Relaxed surfaces of BaIr2O6 (P-31m)

Miller indices refer to the conventional cell with roughly a = 5.3 Å, c = 5.8 Å. A slab's termination, or an adsorbate's site, needn't be the most stable one. Unless it was free, the lattice is the bulk crystal's, which may come from another functional.

A (0001) slab (4 Ba, 8 Ir and 24 O atoms), relaxed in r2SCAN:
36
Lattice="5.315 0 0 0 9.2059 0 0 0 26.9105" pbc="T T F"
Ba 5.305 9.203 8.383
O 3.137 0 9.499
O 1.044 1.837 9.554
O 3.737 2.729 9.595
O 0.531 4.602 9.641
O 3.742 6.478 9.592
O 1.049 7.366 9.553
Ir 2.65 1.554 10.651
Ir 5.313 3.084 10.667
Ir 0.001 6.121 10.667
Ir 2.654 7.651 10.651
O 2.018 -0.001 11.663
O 4.281 1.775 11.717
O 4.286 7.432 11.715
O 1.611 2.782 11.753
O 4.765 4.603 11.78
O 1.615 6.421 11.751
Ba 2.645 4.601 13.435
Ba 0.013 0.002 13.475
O 3.207 0 15.131
O 1.046 1.821 15.158
O 3.691 2.828 15.194
O 0.639 4.604 15.248
O 3.687 6.376 15.195
O 1.042 7.388 15.159
Ir 2.659 1.519 16.243
Ir 2.656 7.688 16.244
Ir 0.007 3.049 16.259
Ir 0.004 6.158 16.259
O 2.127 0.001 17.269
O 4.235 1.873 17.316
O 4.23 7.331 17.318
O 1.613 2.766 17.356
O 4.835 4.603 17.411
O 1.608 6.443 17.357
Ba 2.667 4.606 18.528

A (0001) slab (2 Ba, 4 Ir and 12 O atoms, net moment 0.1 μB), relaxed in r2SCAN with the first 6 atoms held:
18
Lattice="5.315 0 0 -2.6575 4.6029 0 0 0 25.2076" pbc="T T F"
Ba 0 0 11.752
O 3.216 0 13.455
O 1.049 1.818 13.455
O -1.608 2.785 13.455
Ir 2.658 1.534 14.53
Ir 0 3.069 14.53
O 3.236 0 8.013
O 1.039 1.8 8.013
O -1.618 2.803 8.013
Ir 2.658 1.534 8.989
Ir 0 3.069 8.989
O 2.097 0 10.09
O -1.049 1.816 10.09
O 1.609 2.787 10.09
O 2.122 0 15.677
O -1.061 1.837 15.677
O 1.597 2.766 15.677
Ba 0 0 16.811

A (10-11) slab (6 Ba, 12 Ir and 36 O atoms), relaxed in r2SCAN:
54
Lattice="5.315 0 0 0 14.4288 0 0 0 25.0617" pbc="T T F"
O 4.867 5.84 7.836
O 2.21 13.055 7.836
O 3.612 3.195 7.927
O 0.955 10.409 7.927
Ir 5.162 4.21 8.498
Ir 2.504 11.424 8.498
O 0.891 2.568 8.655
O 3.549 9.782 8.656
Ba 0.009 0.003 9.097
Ba 2.667 7.217 9.097
O 1.591 4.818 9.334
O 4.249 12.032 9.334
Ir 2.542 3.13 9.535
Ir 5.2 10.344 9.535
O 3.17 1.297 10.024
O 0.513 8.511 10.024
O 4.208 4.043 10.118
O 1.551 11.257 10.118
O 1.997 2.912 11.415
O 4.655 10.127 11.416
O 1.035 0.141 11.464
O 3.692 7.355 11.464
Ir 2.654 1.156 11.916
Ir 5.312 8.371 11.916
O 1.063 6.75 12.231
O 3.72 13.964 12.231
Ba 0 4.278 12.531
Ba 2.658 11.492 12.531
O 4.252 1.806 12.831
O 1.595 9.02 12.831
Ir 0.003 0.185 13.146
Ir 2.661 7.399 13.146
O 1.623 1.2 13.597
O 3.318 5.643 13.646
O 4.28 8.415 13.597
O 0.66 12.858 13.646
O 1.107 4.513 14.944
O 3.764 11.727 14.944
O 4.802 0.044 15.038
O 2.145 7.259 15.038
Ir 2.773 5.425 15.527
Ir 0.115 12.64 15.527
O 3.724 3.738 15.727
O 1.066 10.952 15.728
Ba 2.648 1.338 15.964
Ba 5.306 8.552 15.964
O 4.424 5.988 16.406
O 1.766 13.202 16.406
Ir 0.153 4.345 16.564
Ir 2.811 11.56 16.564
O 1.703 5.361 17.135
O 4.36 12.575 17.135
O 0.448 2.715 17.226
O 3.105 9.929 17.226

A (10-12) slab (10 Ba, 20 Ir and 60 O atoms), relaxed in r2SCAN with the first 36 atoms held:
90
Lattice="5.315 0 0 0 21.5043 0 0 0 27.6908" pbc="T T F"
O 0.559 7.691 11.736
O 0.559 18.443 11.736
Ir 0 9.56 11.864
Ir 0 20.312 11.864
O 4.266 0.434 12.137
O 4.266 11.186 12.137
O 1.608 10.358 12.637
O 1.608 21.11 12.637
Ba 0 2.87 12.656
O 3.707 6.135 12.675
Ba 0 13.622 12.656
O 3.707 16.887 12.675
O 1.049 5.306 13.175
O 1.049 16.058 13.175
Ir 0 6.933 13.449
Ir 0 17.685 13.449
O 4.756 8.802 13.576
O 4.756 19.554 13.576
O 3.216 3.75 14.114
O 3.216 14.502 14.114
Ir 2.658 5.619 14.242
Ir 2.658 16.371 14.242
O 1.608 7.245 14.516
O 1.608 17.997 14.516
O 4.266 6.417 15.016
Ba 2.658 9.681 15.034
O 4.266 17.169 15.016
Ba 2.658 20.433 15.034
O 1.049 2.194 15.053
O 1.049 12.946 15.053
O 3.707 1.365 15.553
O 3.707 12.117 15.553
Ir 2.658 2.992 15.827
Ir 2.658 13.744 15.827
O 2.099 4.861 15.955
O 2.099 15.613 15.955
O 3.887 3.459 7.984
O 3.595 14.223 8.009
O 1.208 2.916 8.272
Ba 0.102 0.733 8.444
O 0.912 13.443 8.388
O 5.091 16.616 8.622
Ir 5.187 14.866 8.922
Ir 5.29 4.278 8.972
O 5.188 6.027 9.104
O 3.046 0.834 9.204
O 3.187 11.748 9.427
Ir 2.744 2.835 9.457
Ir 2.558 13.572 9.485
O 1.869 4.463 9.975
O 1.582 15.157 9.987
O 4.68 2.81 10.154
Ba 2.606 6.909 10.326
O 1.076 10.023 10.329
O 1.04 20.767 10.257
O 4.183 14.308 10.388
Ba 2.641 17.518 10.434
O 3.694 9.255 10.821
O 3.684 19.972 10.803
Ir 2.64 0.117 11.034
Ir 2.638 10.894 11.047
O 2.029 1.944 11.088
O 1.928 12.692 11.176
O 0.729 21.364 16.515
Ir 0.019 1.657 16.644
O 0.628 10.608 16.603
Ir 0.017 12.435 16.657
O 4.278 3.297 16.87
O 4.288 14.084 16.887
Ba 0.016 16.538 17.257
O 3.79 19.748 17.303
O 1.582 2.528 17.362
Ba 0.052 5.643 17.365
O 1.617 13.289 17.434
O 3.292 9.742 17.537
O 0.789 8.088 17.716
O 1.076 18.899 17.704
Ir 5.229 9.717 18.233
Ir 0.101 20.484 18.206
O 4.786 0.804 18.264
O 4.926 11.718 18.487
O 2.784 6.525 18.587
Ir 2.682 8.274 18.719
Ir 2.786 19.19 18.77
O 2.882 17.44 19.069
Ba 2.555 11.818 19.247
O 1.746 20.614 19.303
O 1.45 9.635 19.419
O 4.086 9.093 19.707
O 4.378 19.833 19.682
